Relaxed structures from a DFT study of an adlayer of EtCp on Al/Ir-terminated IrAl(110)

They can include metastable forms and reference structures, such as a clean host or a free molecule. Learned potentials proposed many of the starting structures, and made any amorphous part.

A slab (Al32C35H45Ir32), relaxed in rev-vdW-DF2 with the first 32 atoms held:
144
Lattice="10.4141 0 0 -3.4714 9.8185 0 0 0 27.5" pbc="T T F"
Ir 0.868 1.227 6
Al 3.471 1.227 6
Ir 6.075 1.227 6
Al 8.678 1.227 6
Al 0 3.682 6
Ir 2.603 3.682 6
Al 5.207 3.682 6
Ir 7.81 3.682 6
Ir -0.868 6.136 6
Al 1.736 6.136 6
Ir 4.339 6.136 6
Al 6.943 6.136 6
Al -1.736 8.591 6
Ir 0.868 8.591 6
Al 3.471 8.591 6
Ir 6.075 8.591 6
Al 0 0 8.126
Ir 2.603 0 8.126
Al 5.207 0 8.126
Ir 7.81 0 8.126
Ir -0.868 2.455 8.126
Al 1.736 2.455 8.126
Ir 4.339 2.455 8.126
Al 6.943 2.455 8.126
Al -1.736 4.909 8.126
Ir 0.868 4.909 8.126
Al 3.471 4.909 8.126
Ir 6.075 4.909 8.126
Ir -2.603 7.364 8.126
Al 0 7.364 8.126
Ir 2.603 7.364 8.126
Al 5.207 7.364 8.126
Ir 0.875 1.221 10.226
Ir 6.039 1.247 10.211
Ir 2.638 3.656 10.215
Ir 7.811 3.681 10.198
Ir 4.336 6.134 10.213
Ir -0.891 6.159 10.206
Ir 0.869 8.594 10.221
Ir 6.1 8.575 10.207
Al 3.468 1.222 10.342
Al 8.686 1.23 10.27
Al 0.008 3.672 10.274
Al 5.199 3.679 10.313
Al 1.735 6.131 10.268
Al 6.931 6.12 10.269
Al -1.73 8.598 10.308
Al 3.468 8.605 10.272
Ir 7.82 0.03 12.256
Ir 0.866 4.907 12.251
Al 5.153 7.416 12.346
Al 0.024 0.014 12.448
Ir -0.823 2.428 12.41
Al 6.959 2.471 12.362
Al -1.691 4.867 12.403
Ir 6.152 4.891 12.367
Ir 2.598 7.333 12.378
Ir 7.813 7.276 12.365
Al -0.008 7.353 12.434
Ir -0.855 9.777 12.439
Al 1.743 2.455 12.467
Ir 4.323 2.49 12.464
Al 3.487 4.917 12.456
Al 1.747 9.813 12.45
C 6.45 7.015 14.156
H 5.703 7.799 14.402
H 8.247 3.256 14.519
C 6.099 5.615 14.525
H 3.323 0.978 14.586
H 6.63 1.306 14.645
C 9.227 2.727 14.565
H 5.233 3.534 14.569
C 2.488 7.135 14.582
C 7.808 7.239 14.604
C 2.678 0.096 14.66
C 4.736 2.555 14.653
H 1.421 7.39 14.651
H 5.069 5.458 14.846
H -2.24 8.229 14.811
H 0.745 1.237 14.939
H 0.025 4.608 14.959
H 2.077 4.947 15.009
C 5.722 1.585 15.178
C 2.675 5.825 15.243
H 3.436 9.107 15.157
C 1.419 0.481 15.325
H 8.395 0.728 15.3
C -0.308 3.644 15.344
C 3.356 8.041 15.351
C 8.975 1.617 15.527
C 7.129 5.225 15.513
C 8.158 6.131 15.46
H 0.862 8.657 15.563
C -0.17 8.977 15.618
H 2.837 3.245 15.729
C 3.747 2.65 15.763
H -1.356 6.12 16.069
C 3.543 5.975 16.293
H 7.416 3.255 16.377
C 3.993 7.352 16.352
C 5.401 1.237 16.455
C -2.14 9.663 16.533
C -0.167 3.193 16.629
H 5.838 3.966 16.63
C 6.911 4.207 16.589
C 9.515 1.942 16.735
C -0.956 8.86 16.738
C 4.177 1.911 16.838
H 3.852 5.186 16.981
H 5.973 0.575 17.108
H 5.992 7.46 17.092
H 5.099 8.979 17.164
H 1.104 7.033 17.337
C 4.999 7.893 17.322
H -2.945 9.754 17.259
H 1.646 3.849 17.556
H 9.4 1.372 17.657
C 0.559 3.89 17.748
H 0.314 4.964 17.723
C 7.364 4.694 17.969
H 8.434 4.942 17.978
C -0.676 8.115 18.008
H 2.472 1.856 18.121
H -1.35 7.238 18.068
C 3.568 1.818 18.205
C 0.774 7.671 18.171
H 1.45 8.539 18.194
H 6.807 5.589 18.285
H 3.812 0.834 18.638
H 7.199 3.907 18.721
H 3.783 3.913 18.808
C 4.66 7.609 18.79
H -0.971 8.751 18.863
H 4.562 6.529 18.977
C 0.281 3.336 19.146
H 0.917 7.103 19.103
H 3.709 8.083 19.076
H 0.593 2.283 19.234
C 4.056 2.909 19.169
H 5.151 2.881 19.276
H -0.789 3.387 19.395
H 5.448 7.992 19.456
H 0.834 3.908 19.905
H 3.613 2.779 20.169

A slab (Al32C35H45Ir32), relaxed in rev-vdW-DF2 with the first 32 atoms held:
144
Lattice="10.4141 0 0 -3.4714 9.8185 0 0 0 27.5" pbc="T T F"
Ir 0.868 1.227 6
Al 3.471 1.227 6
Ir 6.075 1.227 6
Al 8.678 1.227 6
Al 0 3.682 6
Ir 2.603 3.682 6
Al 5.207 3.682 6
Ir 7.81 3.682 6
Ir -0.868 6.136 6
Al 1.736 6.136 6
Ir 4.339 6.136 6
Al 6.943 6.136 6
Al -1.736 8.591 6
Ir 0.868 8.591 6
Al 3.471 8.591 6
Ir 6.075 8.591 6
Al 0 0 8.126
Ir 2.603 0 8.126
Al 5.207 0 8.126
Ir 7.81 0 8.126
Ir -0.868 2.455 8.126
Al 1.736 2.455 8.126
Ir 4.339 2.455 8.126
Al 6.943 2.455 8.126
Al -1.736 4.909 8.126
Ir 0.868 4.909 8.126
Al 3.471 4.909 8.126
Ir 6.075 4.909 8.126
Ir -2.603 7.364 8.126
Al 0 7.364 8.126
Ir 2.603 7.364 8.126
Al 5.207 7.364 8.126
Ir 0.866 1.234 10.207
Ir 6.051 1.241 10.199
Al 8.677 1.246 10.25
Ir 2.63 3.66 10.218
Ir 7.801 3.699 10.217
Ir 4.335 6.129 10.219
Ir -0.902 6.154 10.237
Ir 0.872 8.576 10.21
Ir 6.102 8.572 10.207
Al 3.476 1.225 10.282
Al 0.005 3.688 10.285
Al 5.197 3.679 10.316
Al 1.734 6.127 10.291
Al 6.935 6.137 10.329
Al -1.735 8.581 10.285
Al 3.46 8.582 10.26
Ir 7.803 0.019 12.215
Al 10.372 0.044 12.335
Ir 0.87 4.917 12.292
Ir -0.83 9.751 12.328
Al 5.196 0.006 12.431
Al 1.736 2.438 12.449
Ir 4.288 2.413 12.4
Ir -0.841 2.452 12.405
Al 6.96 2.477 12.359
Ir 6.056 4.876 12.43
Al 8.67 4.918 12.427
Ir 2.658 7.384 12.418
Al 5.211 7.358 12.372
Al 3.456 4.904 12.465
Al 0.07 7.343 12.489
Ir -2.56 7.389 12.471
C -2.645 8.87 14.221
H 6.852 9.46 14.411
C -1.357 9.565 14.439
C 4.803 2.018 14.512
H 5.156 3.064 14.529
H 6.91 1.111 14.584
C -0.92 2.62 14.618
C 5.793 5.144 14.614
H 5.706 6.241 14.584
C 2.836 7.772 14.586
H 2.243 8.712 14.597
H 8.47 3.035 14.695
H 4.841 8.831 14.655
H 2.032 0.764 14.827
H 0.238 4.566 14.835
C -2.551 7.563 14.803
C 5.918 1.193 15.038
H 7.992 4.872 15.114
C 0.044 3.564 15.231
H 3.604 4.988 15.239
H 6.996 7.022 15.153
C 4.156 8.149 15.159
C -0.596 8.654 15.304
C 6.96 4.691 15.403
H 8.838 0.627 15.496
C 9.533 1.463 15.538
H 2.853 2.475 15.532
C 4.645 4.785 15.485
C 3.79 1.921 15.567
H 1.24 6.515 15.582
C -1.32 7.526 15.588
C 2.226 6.965 15.661
H 0.364 8.913 15.738
C 5.596 0.743 16.292
C 0.549 3.047 16.398
H -0.543 5.658 16.38
C 4.266 7.697 16.447
C 4.271 1.207 16.639
C -0.02 1.72 16.569
C 6.554 4.171 16.606
C 5.111 4.292 16.667
C -1.108 6.546 16.707
C 3.047 6.97 16.753
H 6.248 0.151 16.933
H 6.227 8.425 16.896
H -2.099 6.152 16.979
H 1.387 4.849 17.144
H 2.442 3.468 17.333
H 0.149 1.072 17.431
H 8.469 3.683 17.406
C 1.387 3.781 17.403
C 5.394 7.916 17.41
H 4.506 4.016 17.531
C 7.409 3.595 17.691
H 2.846 6.493 17.715
H 5.78 6.931 17.733
H 0.526 7.584 17.734
H 2.784 0.221 17.812
H 7.205 2.51 17.76
C 3.594 0.96 17.958
C -0.457 7.146 17.953
H 3.089 1.881 18.289
H -1.094 7.937 18.379
H 4.67 9.745 18.365
C 4.986 8.728 18.647
H -0.319 6.373 18.725
C 0.909 3.601 18.848
H 1.541 9.348 18.818
H -0.133 3.934 18.966
H 7.394 5.314 19.048
C 4.529 0.484 19.071
C 7.168 4.236 19.064
H 0.957 2.548 19.164
H 4.15 8.252 19.182
H 5.327 1.221 19.26
H 6.121 4.121 19.382
H 5.827 8.819 19.352
H 1.534 4.186 19.541
H 7.802 3.768 19.832
H 3.974 0.338 20.009

A slab (Al32C35H45Ir32), relaxed in rev-vdW-DF2 with the first 32 atoms held:
144
Lattice="10.4141 0 0 -3.4714 9.8185 0 0 0 27.5" pbc="T T F"
Ir 0.868 1.227 6
Al 3.471 1.227 6
Ir 6.075 1.227 6
Al 8.678 1.227 6
Al 0 3.682 6
Ir 2.603 3.682 6
Al 5.207 3.682 6
Ir 7.81 3.682 6
Ir -0.868 6.136 6
Al 1.736 6.136 6
Ir 4.339 6.136 6
Al 6.943 6.136 6
Al -1.736 8.591 6
Ir 0.868 8.591 6
Al 3.471 8.591 6
Ir 6.075 8.591 6
Al 0 0 8.126
Ir 2.603 0 8.126
Al 5.207 0 8.126
Ir 7.81 0 8.126
Ir -0.868 2.455 8.126
Al 1.736 2.455 8.126
Ir 4.339 2.455 8.126
Al 6.943 2.455 8.126
Al -1.736 4.909 8.126
Ir 0.868 4.909 8.126
Al 3.471 4.909 8.126
Ir 6.075 4.909 8.126
Ir -2.603 7.364 8.126
Al 0 7.364 8.126
Ir 2.603 7.364 8.126
Al 5.207 7.364 8.126
Ir 0.88 1.223 10.23
Ir 6.034 1.248 10.206
Ir 2.637 3.652 10.21
Ir 7.805 3.677 10.209
Ir -0.874 6.143 10.181
Ir 4.353 6.139 10.236
Ir 0.857 8.608 10.212
Al 8.69 1.225 10.27
Al 0.006 3.66 10.267
Al 5.196 3.677 10.297
Al 1.738 6.128 10.253
Al 6.949 6.14 10.273
Al -1.714 8.6 10.307
Al 3.465 8.592 10.271
Ir 6.114 8.569 10.253
Al 3.462 1.216 10.354
Ir 7.771 0.036 12.244
Ir 0.87 4.869 12.239
Al -1.663 4.842 12.348
Ir -0.843 2.386 12.434
Al 6.922 2.459 12.357
Al 3.465 4.927 12.403
Ir 6.133 4.933 12.361
Ir -2.522 7.263 12.37
Al -0.001 7.347 12.384
Ir 2.54 7.328 12.358
Al 5.1 7.426 12.447
Al -3.426 9.798 12.419
Al 5.206 0.007 12.454
Al 1.733 2.437 12.47
Ir 4.328 2.49 12.465
Ir -0.836 9.772 12.493
C 6.775 5.265 14.436
C 5.488 5.919 14.422
C 5.666 7.375 14.42
C 7.108 7.605 14.4
H 8.167 3.022 14.537
H 4.866 3.782 14.542
C 7.808 6.349 14.456
H 1.054 7.656 14.548
H 7.977 0.367 14.614
H 3.201 1.094 14.618
C 9.068 2.37 14.583
C 2.073 7.237 14.563
C 4.487 2.759 14.656
C 2.629 0.168 14.756
H 1.41 5.074 14.75
H 4.573 5.489 14.831
H 0.56 1.082 14.91
H -0.729 5.383 14.864
H -2.882 8.496 14.86
H 6.518 1.785 14.988
H 6.925 4.349 15.014
H 5.008 7.997 15.016
C 8.557 1.101 15.185
C 2.03 5.878 15.151
H -0.786 7.111 15.24
C -1.367 6.178 15.279
C 1.333 0.487 15.386
C 5.552 2.049 15.401
H 3.093 9.066 15.435
H 2.432 3.331 15.478
C 2.908 7.994 15.51
C 3.399 2.872 15.669
C -0.612 2.985 15.733
H -0.059 3.918 15.698
H 0.929 9.018 15.815
C -0.131 9.234 15.822
C 2.784 5.855 16.291
C 8.795 1.092 16.522
C 3.342 7.171 16.521
C -2.178 9.791 16.649
C 5.183 1.89 16.701
C -1.737 5.882 16.736
H 8.149 4.923 16.833
C 9.551 2.281 16.876
C 3.841 2.419 16.885
H 2.95 4.996 16.934
C -0.914 9.162 16.948
H 8.027 6.681 17.128
H 8.462 0.333 17.229
H 5.205 7.929 17.227
H 0.468 0.047 17.355
H -0.832 5.832 17.36
H 5.807 1.459 17.485
C 4.274 7.51 17.653
H 1.02 7.28 17.871
H 5.111 5.517 17.963
C 3.116 2.512 18.198
H 2.519 3.44 18.22
H 1.59 8.916 18.228
H 2.373 1.7 18.258
C -0.512 2.666 18.28
H 0.073 3.6 18.268
H 3.838 8.316 18.27
C -0.567 8.701 18.334
C 4.641 6.324 18.547
C 0.843 8.158 18.51
H 0.143 1.896 18.73
H -1.304 7.944 18.658
H 7.989 3.609 18.771
H 3.754 5.904 19.046
H -0.721 9.55 19.027
H 8.087 1.898 19.232
C 8.662 2.835 19.17
H 5.351 6.632 19.329
C 4.026 2.461 19.427
H 4.79 3.253 19.394
H 4.55 1.496 19.5
H 1.028 7.867 19.555
H 8.947 3.122 20.194
H 3.442 2.591 20.35
